Relaxed structures from a DFT study of atomic B adsorbed on Si-terminated tetragonal WSi2(112)

They can include metastable forms and reference structures, such as a clean host or a free molecule. Learned potentials proposed many of the starting structures, and made any amorphous part.

A slab (BSi60W24), relaxed in rev-vdW-DF2 with the first 48 atoms held:
85
Lattice="12.8777 0 0 -3.2607 9.6582 0 0 0 22.5" pbc="T T F"
Si 3.079 3.092 6
Si 9.518 3.092 6
Si -0.154 6.311 6
Si 6.285 6.311 6
Si 3.051 9.531 6
Si 9.49 9.531 6
Si 5.51 2.3 6.67
Si 11.949 2.3 6.67
Si 2.276 5.519 6.67
Si 8.715 5.519 6.67
Si -0.957 8.739 6.67
Si 5.482 8.739 6.67
W 1.479 1.485 7.322
W 7.918 1.485 7.322
W 4.685 4.705 7.322
W 11.124 4.705 7.322
W 1.451 7.924 7.322
W 7.89 7.924 7.322
Si 3.887 0.671 7.973
Si 10.326 0.671 7.973
Si 0.654 3.89 7.973
Si 7.093 3.89 7.973
Si 3.86 7.109 7.973
Si 10.299 7.109 7.973
Si 3.085 3.098 8.643
Si 9.524 3.098 8.643
Si -0.148 6.317 8.643
Si 6.29 6.317 8.643
Si 3.057 9.537 8.643
Si 9.496 9.537 8.643
W 5.493 2.283 9.294
W 11.932 2.283 9.294
W 2.26 5.503 9.294
W 8.699 5.503 9.294
W -0.973 8.722 9.294
W 5.465 8.722 9.294
Si 1.462 1.468 9.946
Si 7.901 1.468 9.946
Si 4.668 4.688 9.946
Si 11.107 4.688 9.946
Si 1.435 7.907 9.946
Si 7.874 7.907 9.946
Si 3.893 0.676 10.616
Si 10.332 0.676 10.616
Si 0.66 3.896 10.616
Si 7.099 3.896 10.616
Si 3.866 7.115 10.616
Si 10.304 7.115 10.616
W 3.079 3.087 11.28
W 9.522 3.095 11.264
W -0.157 6.304 11.342
W 6.277 6.319 11.295
W 3.045 9.527 11.282
W 9.482 9.524 11.278
Si 5.508 2.295 11.885
Si 11.956 2.273 11.905
Si 2.263 5.516 11.906
Si 8.687 5.517 11.887
Si -0.974 8.746 11.889
Si 5.479 8.745 11.891
Si 11.156 4.638 12.476
Si 1.475 7.909 12.686
Si 1.468 1.442 12.754
Si 7.899 1.471 12.758
Si 4.665 4.67 12.758
Si 7.848 7.925 12.768
W 3.924 0.699 13.186
W 10.363 0.743 13.204
W 0.71 3.891 13.177
W 7.131 3.917 13.188
W 10.302 7.128 13.161
W 3.882 7.152 13.192
Si 3.078 3.031 13.899
Si 9.554 3.199 13.911
Si 6.235 6.314 13.902
Si 9.519 9.449 13.905
Si 3.042 9.517 13.893
Si -0.338 6.108 14.152
Si -0.597 2.104 14.441
Si 5.647 2.297 14.4
B 10.664 5.152 14.393
Si 2.526 5.404 14.411
Si -0.638 8.541 14.369
Si 5.485 8.893 14.416
Si 8.624 5.633 14.478

A slab (BSi60W24), relaxed in rev-vdW-DF2 with the first 48 atoms held:
85
Lattice="12.8777 0 0 -3.2607 9.6582 0 0 0 22.5" pbc="T T F"
Si 3.079 3.092 6
Si 9.518 3.092 6
Si -0.154 6.311 6
Si 6.285 6.311 6
Si 3.051 9.531 6
Si 9.49 9.531 6
Si 5.51 2.3 6.67
Si 11.949 2.3 6.67
Si 2.276 5.519 6.67
Si 8.715 5.519 6.67
Si -0.957 8.739 6.67
Si 5.482 8.739 6.67
W 1.479 1.485 7.322
W 7.918 1.485 7.322
W 4.685 4.705 7.322
W 11.124 4.705 7.322
W 1.451 7.924 7.322
W 7.89 7.924 7.322
Si 3.887 0.671 7.973
Si 10.326 0.671 7.973
Si 0.654 3.89 7.973
Si 7.093 3.89 7.973
Si 3.86 7.109 7.973
Si 10.299 7.109 7.973
Si 3.085 3.098 8.643
Si 9.524 3.098 8.643
Si -0.148 6.317 8.643
Si 6.29 6.317 8.643
Si 3.057 9.537 8.643
Si 9.496 9.537 8.643
W 5.493 2.283 9.294
W 11.932 2.283 9.294
W 2.26 5.503 9.294
W 8.699 5.503 9.294
W -0.973 8.722 9.294
W 5.465 8.722 9.294
Si 1.462 1.468 9.946
Si 7.901 1.468 9.946
Si 4.668 4.688 9.946
Si 11.107 4.688 9.946
Si 1.435 7.907 9.946
Si 7.874 7.907 9.946
Si 3.893 0.676 10.616
Si 10.332 0.676 10.616
Si 0.66 3.896 10.616
Si 7.099 3.896 10.616
Si 3.866 7.115 10.616
Si 10.304 7.115 10.616
W 3.072 3.095 11.283
W 9.504 3.084 11.285
W -0.162 6.316 11.28
W 6.29 6.293 11.259
W 3.066 9.532 11.315
W 9.479 9.529 11.282
Si 5.617 8.638 11.773
Si 5.5 2.289 11.9
Si 11.937 2.296 11.894
Si 2.269 5.519 11.889
Si 8.709 5.526 11.888
Si -0.98 8.749 11.885
Si 1.452 1.467 12.747
Si 7.877 1.643 12.665
Si 4.633 4.694 12.721
Si 1.397 7.889 12.71
Si 11.101 4.68 12.757
Si 7.866 7.887 12.779
W 3.912 0.715 13.187
W 10.321 0.675 13.181
W 0.675 3.935 13.184
W 7.122 3.965 13.203
W 3.877 7.148 13.178
W 10.318 7.15 13.186
B 4.732 9.433 13.402
Si 3.02 3.09 13.911
Si 9.543 3.062 13.928
Si -0.169 6.309 13.905
Si 6.219 6.277 13.892
Si 9.486 9.522 13.893
Si 2.836 9.382 14.075
Si 12.09 2.256 14.401
Si 5.386 2.588 14.415
Si 8.926 5.441 14.411
Si 2.305 5.623 14.404
Si -0.85 8.746 14.409
Si 6.195 8.521 14.844

A slab (BSi60W24), relaxed in rev-vdW-DF2 with the first 48 atoms held:
85
Lattice="12.8777 0 0 -3.2607 9.6582 0 0 0 22.5" pbc="T T F"
Si 3.079 3.092 6
Si 9.518 3.092 6
Si -0.154 6.311 6
Si 6.285 6.311 6
Si 3.051 9.531 6
Si 9.49 9.531 6
Si 5.51 2.3 6.67
Si 11.949 2.3 6.67
Si 2.276 5.519 6.67
Si 8.715 5.519 6.67
Si -0.957 8.739 6.67
Si 5.482 8.739 6.67
W 1.479 1.485 7.322
W 7.918 1.485 7.322
W 4.685 4.705 7.322
W 11.124 4.705 7.322
W 1.451 7.924 7.322
W 7.89 7.924 7.322
Si 3.887 0.671 7.973
Si 10.326 0.671 7.973
Si 0.654 3.89 7.973
Si 7.093 3.89 7.973
Si 3.86 7.109 7.973
Si 10.299 7.109 7.973
Si 3.085 3.098 8.643
Si 9.524 3.098 8.643
Si -0.148 6.317 8.643
Si 6.29 6.317 8.643
Si 3.057 9.537 8.643
Si 9.496 9.537 8.643
W 5.493 2.283 9.294
W 11.932 2.283 9.294
W 2.26 5.503 9.294
W 8.699 5.503 9.294
W -0.973 8.722 9.294
W 5.465 8.722 9.294
Si 1.462 1.468 9.946
Si 7.901 1.468 9.946
Si 4.668 4.688 9.946
Si 11.107 4.688 9.946
Si 1.435 7.907 9.946
Si 7.874 7.907 9.946
Si 3.893 0.676 10.616
Si 10.332 0.676 10.616
Si 0.66 3.896 10.616
Si 7.099 3.896 10.616
Si 3.866 7.115 10.616
Si 10.304 7.115 10.616
W 3.073 3.078 11.34
W 9.512 3.094 11.262
W -0.159 6.327 11.295
W 6.28 6.306 11.269
W 3.061 9.522 11.262
W 9.5 9.537 11.27
Si 5.543 2.282 11.877
Si 2.271 5.506 11.893
Si 8.716 5.527 11.874
Si -0.959 8.725 11.891
Si 5.48 8.755 11.877
Si 11.91 2.301 11.966
Si 1.446 1.467 12.585
Si 4.697 4.707 12.713
Si 1.439 7.906 12.746
Si 7.885 1.461 12.81
Si 11.119 4.641 12.785
Si 7.843 7.864 12.759
W 3.943 0.689 13.137
W 10.311 0.662 13.163
W 7.141 3.929 13.169
W 0.711 3.953 13.193
W 3.884 7.131 13.187
W 10.31 7.173 13.188
Si 9.573 2.997 13.913
Si -0.186 6.278 13.908
Si 6.295 6.271 13.889
Si 3.049 9.526 13.889
Si 9.365 9.484 13.88
Si 3.091 3.006 14.018
Si 5.503 2.483 14.376
Si 8.979 5.388 14.361
Si 2.305 5.611 14.384
Si -0.785 8.629 14.442
Si 5.621 8.68 14.387
B 2.331 1.02 14.655
Si 0.62 2.017 14.926

A slab (BSi60W24), relaxed in rev-vdW-DF2 with the first 48 atoms held:
85
Lattice="12.8777 0 0 -3.2607 9.6582 0 0 0 22.5" pbc="T T F"
Si 3.079 3.092 6
Si 9.518 3.092 6
Si -0.154 6.311 6
Si 6.285 6.311 6
Si 3.051 9.531 6
Si 9.49 9.531 6
Si 5.51 2.3 6.67
Si 11.949 2.3 6.67
Si 2.276 5.519 6.67
Si 8.715 5.519 6.67
Si -0.957 8.739 6.67
Si 5.482 8.739 6.67
W 1.479 1.485 7.322
W 7.918 1.485 7.322
W 4.685 4.705 7.322
W 11.124 4.705 7.322
W 1.451 7.924 7.322
W 7.89 7.924 7.322
Si 3.887 0.671 7.973
Si 10.326 0.671 7.973
Si 0.654 3.89 7.973
Si 7.093 3.89 7.973
Si 3.86 7.109 7.973
Si 10.299 7.109 7.973
Si 3.085 3.098 8.643
Si 9.524 3.098 8.643
Si -0.148 6.317 8.643
Si 6.29 6.317 8.643
Si 3.057 9.537 8.643
Si 9.496 9.537 8.643
W 5.493 2.283 9.294
W 11.932 2.283 9.294
W 2.26 5.503 9.294
W 8.699 5.503 9.294
W -0.973 8.722 9.294
W 5.465 8.722 9.294
Si 1.462 1.468 9.946
Si 7.901 1.468 9.946
Si 4.668 4.688 9.946
Si 11.107 4.688 9.946
Si 1.435 7.907 9.946
Si 7.874 7.907 9.946
Si 3.893 0.676 10.616
Si 10.332 0.676 10.616
Si 0.66 3.896 10.616
Si 7.099 3.896 10.616
Si 3.866 7.115 10.616
Si 10.304 7.115 10.616
W 3.072 3.094 11.269
W 9.512 3.089 11.275
W -0.162 6.311 11.274
W 6.293 6.308 11.283
W 3.06 9.522 11.32
W 9.489 9.521 11.266
Si 5.516 2.292 11.88
Si 11.944 2.297 11.871
Si 2.251 5.509 11.872
Si 8.713 5.506 11.876
Si -0.961 8.729 11.879
Si 5.473 8.74 11.945
Si 1.433 1.458 12.749
Si 4.655 4.703 12.734
Si 1.411 7.917 12.748
Si 7.907 7.905 12.652
Si 7.925 1.461 12.763
Si 11.096 4.671 12.751
W 3.89 0.718 13.169
W 10.39 0.698 13.173
W 0.676 3.912 13.175
W 7.126 3.927 13.185
W 3.89 7.127 13.23
W 10.323 7.141 13.189
Si 9.501 3.05 13.894
Si 3.024 3.097 13.874
Si -0.186 6.32 13.883
Si 6.27 6.277 13.916
Si 9.452 9.51 13.885
Si 2.902 9.648 13.965
Si 11.969 2.377 14.373
Si 5.362 2.573 14.387
Si 8.838 5.491 14.38
Si 2.216 5.633 14.363
Si -1.045 8.951 14.395
Si 5.959 8.603 14.626
B 4.067 8.465 14.929

A slab (BSi60W24), relaxed in rev-vdW-DF2 with the first 48 atoms held:
85
Lattice="12.8777 0 0 -3.2607 9.6582 0 0 0 22.5" pbc="T T F"
Si 3.079 3.092 6
Si 9.518 3.092 6
Si -0.154 6.311 6
Si 6.285 6.311 6
Si 3.051 9.531 6
Si 9.49 9.531 6
Si 5.51 2.3 6.67
Si 11.949 2.3 6.67
Si 2.276 5.519 6.67
Si 8.715 5.519 6.67
Si -0.957 8.739 6.67
Si 5.482 8.739 6.67
W 1.479 1.485 7.322
W 7.918 1.485 7.322
W 4.685 4.705 7.322
W 11.124 4.705 7.322
W 1.451 7.924 7.322
W 7.89 7.924 7.322
Si 3.887 0.671 7.973
Si 10.326 0.671 7.973
Si 0.654 3.89 7.973
Si 7.093 3.89 7.973
Si 3.86 7.109 7.973
Si 10.299 7.109 7.973
Si 3.085 3.098 8.643
Si 9.524 3.098 8.643
Si -0.148 6.317 8.643
Si 6.29 6.317 8.643
Si 3.057 9.537 8.643
Si 9.496 9.537 8.643
W 5.493 2.283 9.294
W 11.932 2.283 9.294
W 2.26 5.503 9.294
W 8.699 5.503 9.294
W -0.973 8.722 9.294
W 5.465 8.722 9.294
Si 1.462 1.468 9.946
Si 7.901 1.468 9.946
Si 4.668 4.688 9.946
Si 11.107 4.688 9.946
Si 1.435 7.907 9.946
Si 7.874 7.907 9.946
Si 3.893 0.676 10.616
Si 10.332 0.676 10.616
Si 0.66 3.896 10.616
Si 7.099 3.896 10.616
Si 3.866 7.115 10.616
Si 10.304 7.115 10.616
W 3.079 3.094 11.274
W 9.521 3.087 11.264
W -0.158 6.306 11.274
W 6.286 6.309 11.308
W 3.045 9.529 11.266
W 9.486 9.524 11.271
Si 5.501 2.304 11.877
Si 11.952 2.302 11.868
Si 2.275 5.522 11.868
Si 8.715 5.507 11.877
Si -0.967 8.739 11.878
Si 5.46 8.738 11.899
Si 7.886 7.898 12.746
Si 7.889 1.437 12.76
Si 1.46 1.455 12.766
Si 4.687 4.669 12.752
Si 11.112 4.665 12.75
Si 1.442 7.894 12.751
W 3.91 0.704 13.172
W 10.338 0.688 13.151
W 0.684 3.925 13.181
W 7.144 3.892 13.177
W 10.324 7.136 13.184
W 3.91 7.169 13.212
Si 3.093 3.042 13.889
Si 9.528 3.021 13.881
Si 6.323 6.178 13.948
Si -0.148 6.271 13.889
Si 3.041 9.468 13.902
Si 9.483 9.486 13.89
B 5.791 8.813 14.04
Si 2.463 5.437 14.336
Si 5.774 2.154 14.377
Si 12.08 2.221 14.358
Si 8.948 5.393 14.376
Si -0.762 8.657 14.377
Si 5.361 7.575 15.531
